Relaxed structures from a DFT study of O on N's site at the threading edge (a-type) dislocation in GaN (P63mc)

They can include metastable forms and reference structures, such as a clean host or a free molecule. Learned potentials proposed many of the starting structures, and made any amorphous part.

The defect in the dipole's cell (Ga340N339O, net moment 1 μB), relaxed in r2SCAN:
680
Lattice="27.1054 0 -0.0001 1.511 27.6512 -0.0001 0 0 10.3674" pbc="T T T"
Ga 19.521 1.542 0.005
Ga 16.191 1.602 0.005
Ga 22.858 1.594 0.005
Ga 12.82 1.765 0.006
Ga 26.249 1.755 0.006
Ga 2.557 1.938 0.006
Ga 9.426 1.947 0.006
Ga 5.996 2.124 0.003
Ga 17.883 4.284 0.004
Ga 21.161 4.273 0.003
Ga 24.463 4.348 0.002
Ga 14.595 4.378 0.002
Ga 0.71 4.508 0
Ga 11.264 4.541 0
Ga 4.122 4.735 0.006
Ga 7.867 4.751 0.007
Ga 19.522 7.008 0.004
Ga 22.718 7.031 0.003
Ga 16.335 7.069 0.003
Ga 25.908 7.142 0.001
Ga 13.168 7.203 0.001
Ga 1.945 7.348 0.001
Ga 10.043 7.396 0.002
Ga 17.974 9.802 0.007
Ga 21.073 9.77 0.006
Ga 24.163 9.848 0.006
Ga 14.909 9.935 0.007
Ga 27.195 10.037 0.006
Ga 11.895 10.124 0.007
Ga 3.012 10.371 0.001
Ga 8.968 10.41 0.002
Ga 19.519 12.543 0.007
Ga 22.577 12.567 0.005
Ga 16.489 12.678 0.008
Ga 25.593 12.753 0.005
Ga 13.497 12.888 0.006
Ga 1.444 13.052 0.003
Ga 10.524 13.117 0.006
Ga 4.452 13.261 0.004
Ga 7.513 13.281 0.005
Ga 18.026 15.395 0.01
Ga 24.037 15.446 0.005
Ga 15.066 15.655 0.007
Ga 26.986 15.762 0.002
Ga 12.072 15.856 0.009
Ga 2.898 15.969 0.007
Ga 9.043 16.009 0.009
Ga 5.969 16.05 0.007
Ga 19.58 18.032 0.02
Ga 22.459 18.097 0.002
Ga 16.687 18.413 0.005
Ga 13.672 18.602 0.011
Ga 1.289 18.683 0.007
Ga 10.61 18.744 0.01
Ga 4.385 18.793 0.008
Ga 7.504 18.812 0.009
Ga 18.573 21.117 0.01
Ga 23.43 21.155 0
Ga 15.451 21.304 0.016
Ga 26.612 21.356 0.013
Ga 2.696 21.495 0.007
Ga 9.104 21.544 0.008
Ga 12.292 21.453 0.009
Ga 5.902 21.56 0.007
Ga 21.043 23.652 0.019
Ga 17.502 23.898 0.012
Ga 24.575 23.928 0.01
Ga 14.121 24.089 0.009
Ga 27.971 24.117 0.007
Ga 10.797 24.233 0.007
Ga 4.207 24.251 0.006
Ga 7.506 24.29 0.007
Ga 19.348 26.474 0.006
Ga 22.72 26.477 0.005
Ga 15.936 26.659 0.008
Ga 26.149 26.67 0.008
Ga 2.45 26.85 0.007
Ga 12.547 26.843 0.008
Ga 5.837 26.999 0.006
Ga 9.174 26.996 0.006
N 24.168 9.855 1.949
N 27.21 10.049 1.948
N 3.034 10.372 1.929
N 8.943 10.414 1.931
N 5.988 10.646 1.906
N 19.524 12.559 1.942
N 22.571 12.58 1.94
N 16.501 12.7 1.949
N 25.582 12.77 1.944
N 1.435 13.063 1.942
N 10.532 13.131 1.945
N 4.438 13.289 1.935
N 7.526 13.31 1.936
N 21.034 15.294 1.918
N 18.042 15.426 1.943
N 24.025 15.465 1.936
N 26.975 15.779 1.944
N 2.888 15.987 1.945
N 9.056 16.027 1.948
N 5.97 16.065 1.946
N 19.568 18.109 1.915
N 22.486 18.117 1.915
N 16.682 18.436 1.948
N 25.371 18.496 1.935
N 1.293 18.695 1.949
N 18.551 21.14 1.938
N 23.505 21.177 1.942
N 19.521 1.522 1.97
N 16.194 1.579 1.971
N 22.856 1.567 1.971
N 12.819 1.742 1.971
N 26.252 1.725 1.97
N 2.562 1.912 1.973
N 9.422 1.925 1.974
N 5.996 2.089 1.98
N 17.882 4.271 1.966
N 21.163 4.258 1.965
N 24.47 4.33 1.966
N 14.588 4.365 1.967
N 0.73 4.493 1.969
N 11.244 4.531 1.97
N 4.168 4.706 1.978
N 7.819 4.724 1.979
N 19.524 7.004 1.959
N 22.731 7.026 1.959
N 16.324 7.068 1.96
N 25.953 7.14 1.96
N 13.122 7.207 1.962
N 2.092 7.357 1.958
N 9.893 7.408 1.96
N 5.211 7.793 1.957
N 6.78 7.803 1.958
N 17.977 9.812 1.952
N 21.076 9.776 1.95
N 14.906 9.949 1.954
N 11.878 10.139 1.952
N 13.507 12.91 1.952
N 15.078 15.679 1.951
N 12.084 15.875 1.951
N 13.674 18.619 1.954
N 4.387 18.8 1.952
N 7.509 18.819 1.953
N 10.616 18.755 1.954
N 15.459 21.301 1.97
N 26.614 21.349 1.965
N 12.296 21.45 1.962
N 2.697 21.488 1.96
N 9.107 21.539 1.961
N 5.904 21.554 1.96
N 21.03 23.619 1.99
N 17.501 23.877 1.977
N 24.575 23.901 1.974
N 14.123 24.065 1.97
N 27.972 24.088 1.968
N 4.207 24.229 1.967
N 10.801 24.215 1.968
N 7.507 24.273 1.967
N 19.35 26.448 1.977
N 22.715 26.448 1.977
N 15.938 26.631 1.973
N 26.147 26.636 1.972
N 2.449 26.818 1.97
N 12.55 26.816 1.971
N 5.834 26.972 1.973
N 9.179 26.971 1.973
Ga 22.156 19.956 2.447
Ga 19.914 19.942 2.466
Ga 17.851 0.662 2.597
Ga 21.192 0.661 2.597
Ga 14.472 0.821 2.599
Ga 24.587 0.822 2.599
Ga 0.891 1.003 2.6
Ga 11.084 1.004 2.6
Ga 4.309 1.174 2.598
Ga 7.68 1.175 2.598
Ga 16.219 3.43 2.597
Ga 19.52 3.372 2.598
Ga 22.829 3.416 2.597
Ga 12.883 3.584 2.598
Ga 26.185 3.563 2.598
Ga 2.483 3.752 2.603
Ga 9.499 3.768 2.603
Ga 5.995 3.967 2.603
Ga 17.909 6.116 2.598
Ga 21.134 6.101 2.598
Ga 14.687 6.21 2.598
Ga 24.372 6.172 2.597
Ga 0.527 6.33 2.596
Ga 11.45 6.373 2.597
Ga 3.818 6.53 2.598
Ga 8.175 6.551 2.599
Ga 19.519 8.843 2.6
Ga 16.402 8.91 2.601
Ga 22.648 8.864 2.599
Ga 25.755 8.977 2.6
Ga 13.323 9.051 2.602
Ga 1.7 9.183 2.602
Ga 10.291 9.241 2.603
Ga 4.61 9.55 2.595
Ga 7.377 9.566 2.595
Ga 17.978 11.644 2.6
Ga 21.056 11.605 2.597
Ga 24.13 11.687 2.597
Ga 14.943 11.792 2.601
Ga 27.152 11.891 2.597
Ga 11.944 11.991 2.599
Ga 3.007 12.194 2.597
Ga 8.972 12.235 2.598
Ga 5.987 12.402 2.598
Ga 19.511 14.375 2.594
Ga 22.573 14.398 2.591
Ga 16.494 14.533 2.6
Ga 25.585 14.602 2.595
Ga 13.519 14.759 2.599
Ga 1.439 14.895 2.596
Ga 10.526 14.962 2.599
Ga 4.447 15.093 2.6
Ga 7.505 15.114 2.6
Ga 21.036 17.089 2.577
Ga 18.048 17.247 2.596
Ga 24.022 17.288 2.583
Ga 15.119 17.526 2.599
Ga 26.942 17.617 2.593
Ga 12.106 17.712 2.6
Ga 2.866 17.809 2.599
Ga 5.953 17.886 2.6
Ga 9.048 17.85 2.6
Ga 16.95 20.255 2.608
Ga 25.114 20.31 2.596
Ga 13.832 20.45 2.602
Ga 1.141 20.517 2.599
Ga 4.318 20.627 2.598
Ga 7.503 20.648 2.598
Ga 10.679 20.585 2.599
Ga 19.148 22.9 2.595
Ga 22.926 22.925 2.596
Ga 15.746 23.12 2.596
Ga 26.336 23.16 2.594
Ga 2.573 23.315 2.595
Ga 12.422 23.28 2.596
Ga 5.868 23.386 2.597
Ga 9.14 23.373 2.597
Ga 21.032 25.528 2.594
Ga 17.596 25.711 2.6
Ga 24.48 25.728 2.599
Ga 14.2 25.897 2.599
Ga 27.893 25.916 2.599
Ga 4.172 26.067 2.598
Ga 7.506 26.114 2.597
Ga 10.833 26.055 2.598
N 24.347 6.176 4.549
N 0.446 6.321 4.546
N 11.535 6.36 4.548
N 3.561 6.488 4.527
N 8.438 6.508 4.528
N 19.516 8.837 4.544
N 16.403 8.9 4.545
N 22.642 8.858 4.543
N 13.341 9.036 4.544
N 25.74 8.965 4.54
N 1.661 9.163 4.537
N 10.333 9.218 4.539
N 4.538 9.535 4.507
N 7.453 9.551 4.508
N 17.968 11.627 4.539
N 21.055 11.591 4.537
N 24.139 11.67 4.536
N 14.937 11.777 4.543
N 27.158 11.876 4.538
N 11.941 11.972 4.543
N 3.003 12.188 4.528
N 8.978 12.229 4.531
N 5.988 12.366 4.518
N 19.499 14.346 4.526
N 22.586 14.368 4.523
N 16.491 14.523 4.539
N 25.592 14.592 4.533
N 13.514 14.741 4.544
N 1.445 14.885 4.535
N 10.52 14.951 4.54
N 4.453 15.077 4.534
N 7.499 15.098 4.535
N 21.032 17.011 4.493
N 18.083 17.247 4.526
N 23.996 17.286 4.513
N 15.143 17.513 4.546
N 26.925 17.608 4.538
N 12.114 17.702 4.547
N 2.86 17.801 4.542
N 9.046 17.842 4.545
N 5.95 17.88 4.543
N 20.247 19.86 4.523
N 21.819 19.871 4.517
N 24.951 20.302 4.55
N 17.847 0.686 4.565
N 21.196 0.688 4.565
N 14.472 0.844 4.563
N 24.586 0.849 4.562
N 0.888 1.031 4.564
N 11.085 1.027 4.564
N 4.314 1.206 4.568
N 7.676 1.205 4.568
N 16.219 3.446 4.559
N 19.519 3.387 4.559
N 22.827 3.435 4.558
N 12.89 3.598 4.56
N 26.176 3.582 4.559
N 2.47 3.766 4.566
N 9.513 3.778 4.567
N 5.996 4.027 4.579
N 17.913 6.12 4.551
N 21.127 6.107 4.551
N 14.711 6.21 4.551
N 17.123 20.248 4.564
N 13.891 20.446 4.559
N 28.193 20.518 4.554
N 4.301 20.63 4.552
N 10.695 20.585 4.554
N 7.502 20.651 4.552
N 19.202 22.924 4.57
N 22.866 22.956 4.565
N 15.774 23.129 4.564
N 26.308 23.173 4.561
N 2.563 23.331 4.558
N 12.432 23.292 4.561
N 5.865 23.4 4.558
N 9.142 23.385 4.558
N 21.032 25.565 4.573
N 17.602 25.73 4.568
N 24.471 25.752 4.567
N 14.204 25.917 4.564
N 27.888 25.941 4.563
N 4.173 26.093 4.563
N 7.506 26.135 4.562
N 10.831 26.077 4.564
Ga 4.884 7.711 5.092
Ga 7.11 7.726 5.093
Ga 19.521 1.544 5.188
Ga 16.191 1.604 5.189
Ga 22.859 1.595 5.189
Ga 12.821 1.764 5.19
Ga 26.248 1.752 5.189
Ga 2.556 1.936 5.189
Ga 9.427 1.945 5.189
Ga 5.996 2.122 5.187
Ga 17.883 4.285 5.187
Ga 21.161 4.273 5.187
Ga 24.464 4.348 5.186
Ga 14.594 4.379 5.186
Ga 0.709 4.507 5.184
Ga 11.264 4.541 5.184
Ga 4.121 4.734 5.19
Ga 7.867 4.751 5.191
Ga 19.522 7.008 5.188
Ga 22.718 7.031 5.187
Ga 16.335 7.069 5.187
Ga 25.909 7.142 5.185
Ga 13.168 7.204 5.185
Ga 1.945 7.349 5.185
Ga 10.043 7.397 5.186
Ga 17.973 9.803 5.19
Ga 21.073 9.77 5.189
Ga 24.164 9.847 5.19
Ga 14.911 9.939 5.19
Ga 27.193 10.041 5.189
Ga 11.895 10.126 5.191
Ga 3.012 10.372 5.184
Ga 8.968 10.411 5.185
Ga 5.989 10.571 5.173
Ga 19.518 12.541 5.19
Ga 22.579 12.564 5.188
Ga 16.495 12.689 5.19
Ga 25.588 12.762 5.187
Ga 13.5 12.892 5.191
Ga 1.443 13.054 5.187
Ga 10.526 13.119 5.19
Ga 4.451 13.262 5.188
Ga 7.513 13.281 5.189
Ga 21.038 15.255 5.185
Ga 18.052 15.42 5.187
Ga 24.02 15.465 5.183
Ga 15.076 15.66 5.192
Ga 26.981 15.766 5.188
Ga 12.077 15.858 5.193
Ga 2.895 15.97 5.191
Ga 9.045 16.01 5.193
Ga 5.968 16.051 5.191
Ga 19.651 18.101 5.179
Ga 22.417 18.114 5.157
Ga 16.728 18.412 5.199
Ga 25.33 18.476 5.194
Ga 13.695 18.601 5.196
Ga 1.274 18.681 5.193
Ga 10.619 18.743 5.195
Ga 4.379 18.793 5.192
Ga 7.505 18.812 5.193
Ga 18.855 21.097 5.197
Ga 23.214 21.126 5.176
Ga 15.561 21.287 5.187
Ga 26.513 21.335 5.183
Ga 12.328 21.447 5.191
Ga 2.664 21.49 5.19
Ga 9.113 21.541 5.191
Ga 5.895 21.557 5.191
Ga 21.035 23.686 5.196
Ga 17.522 23.885 5.194
Ga 24.553 23.909 5.195
Ga 14.136 24.076 5.192
Ga 27.957 24.102 5.191
Ga 4.202 24.245 5.19
Ga 10.804 24.228 5.191
Ga 7.506 24.286 5.19
Ga 19.347 26.481 5.19
Ga 22.72 26.484 5.19
Ga 15.939 26.655 5.192
Ga 26.143 26.663 5.192
Ga 2.446 26.844 5.191
Ga 12.551 26.838 5.191
Ga 5.836 26.996 5.189
Ga 9.175 26.993 5.189
N 17.882 4.271 7.149
N 21.163 4.257 7.149
N 24.47 4.33 7.15
N 19.523 7.004 7.143
N 22.732 7.026 7.143
N 16.323 7.068 7.144
N 25.953 7.14 7.143
N 13.122 7.207 7.146
N 2.092 7.357 7.141
N 9.893 7.408 7.143
N 5.211 7.793 7.141
N 6.78 7.803 7.141
N 17.976 9.811 7.136
N 21.076 9.775 7.134
N 14.906 9.949 7.137
N 24.169 9.854 7.133
N 27.209 10.049 7.131
N 11.878 10.14 7.136
N 3.034 10.373 7.113
N 8.943 10.414 7.114
N 5.988 10.647 7.09
N 19.524 12.556 7.126
N 22.572 12.577 7.123
N 16.502 12.701 7.131
N 25.581 12.771 7.126
N 13.508 12.911 7.135
N 1.435 13.064 7.126
N 10.532 13.131 7.129
N 4.437 13.29 7.119
N 7.526 13.31 7.12
N 21.035 15.28 7.108
N 18.047 15.428 7.119
N 24.021 15.468 7.114
N 15.08 15.681 7.135
N 26.973 15.781 7.128
N 12.085 15.876 7.134
N 2.886 15.987 7.128
N 9.056 16.028 7.131
N 5.969 16.065 7.13
N 19.586 18.108 7.1
N 22.475 18.106 7.066
N 16.692 18.435 7.136
N 25.361 18.498 7.13
N 13.679 18.619 7.137
N 1.288 18.695 7.132
N 4.385 18.8 7.135
N 7.509 18.819 7.137
N 10.618 18.755 7.137
N 18.64 21.118 7.138
N 23.442 21.163 7.096
N 15.481 21.302 7.132
N 26.597 21.349 7.128
N 12.304 21.449 7.142
N 2.691 21.487 7.139
N 9.109 21.539 7.143
N 5.903 21.553 7.142
N 4.206 24.228 7.15
N 19.521 1.521 7.154
N 16.194 1.578 7.155
N 22.856 1.566 7.155
N 12.819 1.741 7.155
N 26.251 1.724 7.154
N 2.562 1.911 7.156
N 9.422 1.925 7.157
N 5.996 2.089 7.163
N 14.589 4.364 7.151
N 0.73 4.493 7.152
N 11.244 4.531 7.154
N 4.168 4.706 7.161
N 7.819 4.724 7.162
N 21.029 23.617 7.177
N 17.508 23.866 7.161
N 24.569 23.891 7.158
N 14.126 24.062 7.152
N 27.97 24.086 7.15
N 10.802 24.213 7.151
N 7.507 24.272 7.15
N 19.351 26.446 7.162
N 22.714 26.447 7.162
N 15.94 26.628 7.157
N 26.145 26.633 7.155
N 2.448 26.817 7.153
N 12.551 26.815 7.154
N 5.834 26.971 7.156
N 9.179 26.971 7.156
Ga 17.851 0.66 7.781
Ga 21.192 0.66 7.781
Ga 14.473 0.82 7.782
Ga 24.587 0.82 7.782
Ga 0.891 1.002 7.783
Ga 11.084 1.003 7.784
Ga 4.309 1.174 7.781
Ga 7.68 1.174 7.781
Ga 16.219 3.429 7.781
Ga 19.52 3.371 7.781
Ga 22.829 3.415 7.781
Ga 12.883 3.583 7.782
Ga 26.185 3.562 7.782
Ga 2.483 3.751 7.786
Ga 9.499 3.768 7.786
Ga 5.995 3.967 7.787
Ga 17.909 6.115 7.782
Ga 21.134 6.1 7.781
Ga 14.687 6.21 7.781
Ga 24.372 6.171 7.781
Ga 0.528 6.329 7.78
Ga 11.45 6.373 7.781
Ga 3.818 6.53 7.781
Ga 8.175 6.551 7.783
Ga 19.519 8.843 7.783
Ga 16.401 8.91 7.785
Ga 22.649 8.864 7.783
Ga 25.756 8.976 7.784
Ga 13.324 9.051 7.785
Ga 1.7 9.183 7.785
Ga 10.291 9.241 7.786
Ga 4.61 9.55 7.779
Ga 7.377 9.566 7.779
Ga 17.977 11.642 7.784
Ga 21.057 11.603 7.781
Ga 24.131 11.686 7.781
Ga 14.943 11.793 7.784
Ga 27.151 11.892 7.78
Ga 11.945 11.992 7.783
Ga 3.006 12.194 7.781
Ga 8.972 12.235 7.782
Ga 5.987 12.402 7.781
Ga 19.507 14.37 7.78
Ga 22.578 14.391 7.777
Ga 16.496 14.534 7.781
Ga 25.583 14.603 7.777
Ga 13.52 14.759 7.783
Ga 1.438 14.896 7.78
Ga 10.526 14.963 7.783
Ga 4.446 15.094 7.783
Ga 7.505 15.114 7.784
Ga 21.04 17.07 7.756
Ga 18.053 17.241 7.782
Ga 24.015 17.284 7.779
Ga 15.122 17.526 7.786
Ga 26.94 17.618 7.782
Ga 12.108 17.713 7.784
Ga 2.864 17.81 7.783
Ga 5.952 17.886 7.783
Ga 9.048 17.851 7.784
Ga 19.895 19.871 7.808
Ga 22.247 19.874 7.803
Ga 16.959 20.26 7.78
Ga 25.107 20.321 7.779
Ga 1.134 20.519 7.775
Ga 13.841 20.452 7.776
Ga 4.315 20.627 7.778
Ga 7.503 20.648 7.78
Ga 10.682 20.586 7.779
Ga 19.154 22.899 7.793
Ga 22.922 22.918 7.789
Ga 15.747 23.118 7.78
Ga 26.336 23.159 7.778
Ga 2.573 23.314 7.778
Ga 12.423 23.28 7.779
Ga 5.868 23.386 7.78
Ga 9.14 23.373 7.78
Ga 21.033 25.524 7.782
Ga 17.597 25.706 7.779
Ga 24.478 25.724 7.78
Ga 14.2 25.896 7.781
Ga 27.893 25.915 7.781
Ga 4.172 26.066 7.78
Ga 7.506 26.114 7.78
Ga 10.833 26.054 7.781
N 22.403 19.806 9.641
N 17.848 0.681 9.749
N 21.194 0.683 9.749
N 14.472 0.846 9.746
N 24.587 0.854 9.745
N 0.89 1.035 9.747
N 11.084 1.03 9.748
N 16.22 3.444 9.743
N 19.519 3.385 9.742
N 22.826 3.434 9.742
N 12.89 3.598 9.743
N 26.177 3.584 9.742
N 2.47 3.768 9.75
N 17.913 6.119 9.735
N 21.127 6.106 9.735
N 14.711 6.209 9.734
N 24.346 6.176 9.733
N 0.446 6.321 9.73
N 11.534 6.359 9.731
N 3.561 6.488 9.71
N 8.438 6.508 9.712
N 19.516 8.837 9.728
N 16.404 8.899 9.728
N 22.642 8.858 9.726
N 13.34 9.033 9.727
N 25.739 8.964 9.724
N 1.663 9.161 9.72
N 10.332 9.217 9.723
N 4.539 9.534 9.691
N 7.453 9.55 9.692
N 17.968 11.627 9.723
N 21.055 11.592 9.72
N 24.137 11.671 9.72
N 14.932 11.77 9.725
N 27.162 11.87 9.72
N 11.939 11.969 9.726
N 3.005 12.186 9.712
N 8.977 12.227 9.714
N 5.989 12.365 9.701
N 19.497 14.352 9.712
N 22.584 14.375 9.709
N 16.473 14.504 9.719
N 25.605 14.576 9.715
N 13.505 14.736 9.727
N 1.451 14.881 9.719
N 10.516 14.949 9.724
N 4.455 15.075 9.717
N 7.498 15.096 9.718
N 21.027 17.052 9.677
N 18.021 17.202 9.708
N 24.034 17.244 9.703
N 15.11 17.504 9.728
N 26.948 17.601 9.722
N 12.098 17.698 9.73
N 2.871 17.798 9.725
N 9.041 17.84 9.728
N 5.952 17.878 9.726
O 19.597 19.749 9.677
N 16.919 20.263 9.731
N 25.137 20.327 9.727
N 13.823 20.448 9.734
N 1.148 20.521 9.731
N 4.319 20.63 9.733
N 10.674 20.585 9.735
N 7.501 20.65 9.734
N 26.335 23.188 9.747
N 2.574 23.336 9.742
N 12.421 23.297 9.744
N 5.868 23.402 9.741
N 9.139 23.387 9.742
N 17.598 25.733 9.748
N 24.479 25.763 9.747
N 14.198 25.926 9.746
N 27.895 25.952 9.745
N 4.176 26.097 9.746
N 7.506 26.138 9.745
N 10.829 26.082 9.747
N 4.315 1.209 9.752
N 7.675 1.207 9.752
N 9.513 3.78 9.75
N 5.996 4.028 9.763
N 19.167 22.892 9.762
N 22.909 22.959 9.757
N 15.748 23.138 9.751
N 21.03 25.543 9.759
Ga 4.884 7.711 10.276
Ga 7.11 7.726 10.277
Ga 5.989 10.57 10.357
Ga 21.036 15.273 10.364
Ga 25.353 18.482 10.36
